Relaxed surfaces of SnTe3 (R-3m)

Miller indices refer to the conventional cell with roughly a = 4.4 Å, c = 22.4 Å. A slab's termination, or an adsorbate's site, needn't be the most stable one. Unless it was free, the lattice is the bulk crystal's, which may come from another functional.

A (11-26) slab (14 Sn and 42 Te atoms), relaxed in r2SCAN with the first 20 atoms held:
56
Lattice="9.0359 0 0 4.7128 14.6864 0 0 0 27.5866" pbc="T T F"
Te 4.712 0.057 11.831
Te 2.55 7.4 11.831
Te 0.391 0.115 11.953
Te 7.265 7.458 11.953
Te 4.908 5.434 12.843
Sn 9.426 5.434 12.843
Sn 7.264 12.778 12.843
Te 11.782 12.778 12.843
Te 2.55 3.41 13.732
Te 9.425 10.754 13.732
Te 7.265 3.469 13.854
Te 5.104 10.812 13.854
Te 4.908 1.445 14.744
Sn 9.426 1.445 14.744
Sn 7.264 8.788 14.744
Te 11.782 8.788 14.744
Te 9.425 6.764 15.633
Te 7.263 14.107 15.633
Te 5.104 6.822 15.755
Te 11.978 14.165 15.755
Te 2.147 4.458 6.689
Sn 4.522 2.807 7.054
Te 2.948 0.538 8.016
Te 9.367 7.98 8.073
Te 5.026 8.133 8.246
Te 7.275 0.525 8.352
Te 7.153 6.311 8.453
Te 4.678 13.156 8.575
Te 9.519 3.689 9.037
Sn 2.717 6.093 9.029
Sn 9.579 13.409 9.286
Te 4.846 3.947 9.751
Te 11.729 11.148 9.78
Te 7.437 11.406 9.94
Sn 2.597 2.053 10.585
Sn 9.364 9.346 10.725
Te 7.457 2.113 10.852
Te 5.01 9.48 10.892
Te 2.358 4.766 16.735
Te 9.518 12.085 16.695
Sn 5.164 12.219 16.861
Sn 7.219 4.826 17.002
Te 7.091 10.16 17.647
Te 4.969 2.932 17.835
Te 11.835 10.417 17.806
Sn 4.949 8.156 18.301
Te 9.332 3.19 18.55
Sn 7.099 0.786 18.558
Te 9.85 8.41 19.012
Te 2.663 0.568 19.134
Te 2.54 6.354 19.235
Te 9.502 13.432 19.34
Te 5.161 13.585 19.514
Te 6.868 6.341 19.571
Sn 5.293 4.072 20.532
Te 7.669 2.421 20.898

A (11-26) slab (7 Sn and 21 Te atoms), relaxed in r2SCAN with the first 10 atoms held:
28
Lattice="7.6547 0 0 2.5516 8.6682 0 0 0 27.4649" pbc="T T F"
Sn 2.552 4.162 11.831
Te 3.827 8.496 11.831
Te 5.103 5.663 12.721
Te 3.827 1.534 12.843
Sn 6.379 3.035 13.732
Te 7.655 7.369 13.732
Te 8.93 4.536 14.622
Te 7.655 0.407 14.744
Sn 2.552 1.908 15.633
Te 3.827 6.243 15.633
Te 7.61 4.657 7.193
Sn 2.464 6.108 7.898
Te 8.258 2.149 8.023
Te 3.829 3.787 8.974
Te 5.106 0.462 9.202
Te 5.153 8.061 9.203
Sn 6.238 5.205 9.88
Te 9.002 6.749 10.561
Te 7.614 2.743 10.996
Te 5.143 3.327 16.469
Te 6.307 7.989 16.903
Sn 6.52 0.865 17.585
Te 7.652 5.609 18.263
Te 2.502 6.677 18.261
Te 1.274 2.283 18.491
Te 4.5 3.921 19.442
Sn 5.19 8.63 19.567
Te 5.148 1.413 20.272

A (10-14) slab (5 Sn and 15 Te atoms), relaxed in r2SCAN with the first 4 atoms held:
20
Lattice="4.4194 0 0 0 9.0359 0 0 0 27.049" pbc="T T F"
Te 0 0.001 13.457
Sn 2.21 2.162 13.525
Te 2.21 6.679 13.525
Te 0 4.322 13.592
Te 2.21 2.548 6.77
Te 0 0.084 7.125
Sn 2.21 7.124 7.204
Te 0 4.451 7.276
Te 0 4.481 10.131
Te 2.21 7.087 10.115
Sn 0 0.127 10.268
Te 2.21 2.214 10.396
Te 2.21 2.109 16.653
Sn 0 4.196 16.781
Te 2.21 6.272 16.935
Te 0 8.878 16.918
Sn 2.21 6.235 19.845
Te 0 8.908 19.773
Te 0 4.239 19.924
Te 2.21 1.775 20.279

A (10-17) slab (14 Sn and 42 Te atoms), relaxed in r2SCAN with the first 26 atoms held:
56
Lattice="8.8389 0 0 -2.2097 11.6344 0 0 0 31.4516" pbc="T T F"
Te 2.21 1.41 12.046
Te 6.629 1.41 12.046
Te 2.21 10.794 12.751
Te 6.629 10.794 12.751
Sn 0 8.697 13.273
Sn 4.419 8.697 13.273
Te 2.21 6.599 13.794
Te 6.629 6.599 13.794
Te 0 4.348 14.499
Te 4.419 4.348 14.499
Te 2.21 2.098 15.204
Te 6.629 2.098 15.204
Sn 0 0 15.726
Sn 4.419 0 15.726
Te 0 9.537 16.247
Te 4.419 9.537 16.247
Te 2.21 7.286 16.952
Te 6.629 7.286 16.952
Te 0 5.035 17.657
Te 4.419 5.035 17.657
Sn 2.21 2.938 18.179
Sn 6.629 2.938 18.179
Te 0 0.84 18.701
Te 4.419 0.84 18.701
Te 0 10.224 19.405
Te 4.419 10.224 19.405
Te -1.135 7.168 6.342
Te 6.474 5.069 7.731
Te 2.07 4.997 7.825
Te -1.508 9.246 7.99
Sn -0.06 3.119 8.301
Sn 4.089 2.864 8.357
Te 6.634 0.501 9.276
Te 2.221 0.708 9.297
Te 2.431 10.263 9.287
Te -0.09 8.003 10.173
Te 4.261 7.987 10.233
Sn 2.202 5.88 10.656
Sn 6.558 5.926 10.677
Te -0.2 3.804 11.181
Te 4.313 3.799 11.154
Te 2.41 7.83 20.271
Te 6.736 7.835 20.298
Sn 4.491 5.708 20.775
Sn 0.008 5.754 20.795
Te 6.788 3.648 21.218
Te 2.3 3.632 21.279
Te -0.222 1.372 22.165
Te -0.011 10.927 22.155
Te 4.414 11.133 22.176
Sn 6.96 8.77 23.095
Sn 2.27 8.515 23.151
Te 3.718 2.388 23.462
Te 0.14 6.638 23.626
Te 4.575 6.565 23.72
Te 3.344 4.467 25.109

A (01-18) slab (7 Sn and 21 Te atoms), relaxed in r2SCAN with the first 15 atoms held:
28
Lattice="4.4194 0 0 0 12.6402 0 0 0 29.9889" pbc="T T F"
Te 0 9.828 11.559
Te 0 0.418 11.656
Sn 0 6.738 11.656
Te 0 3.648 11.752
Te 2.21 6.737 13.817
Sn 2.21 3.648 13.914
Te 2.21 9.968 13.914
Te 2.21 0.558 14.01
Te 0 3.647 16.075
Sn 0 0.557 16.172
Te 0 6.877 16.172
Te 0 10.108 16.268
Te 2.21 0.556 18.333
Te 2.21 3.787 18.43
Sn 2.21 10.107 18.43
Te 2.21 3.627 6.59
Te 0 10.204 7.22
Sn 0 0.443 7.405
Te 0 4.956 7.873
Sn 2.21 9.987 9.231
Te 2.21 0.696 9.37
Te 2.21 6.9 9.486
Te 2.21 7.039 18.259
Te 0 10.169 20.451
Te 0 3.645 20.561
Sn 0 7.285 20.759
Te 0 1.096 21.22
Te 2.21 6.924 22.533
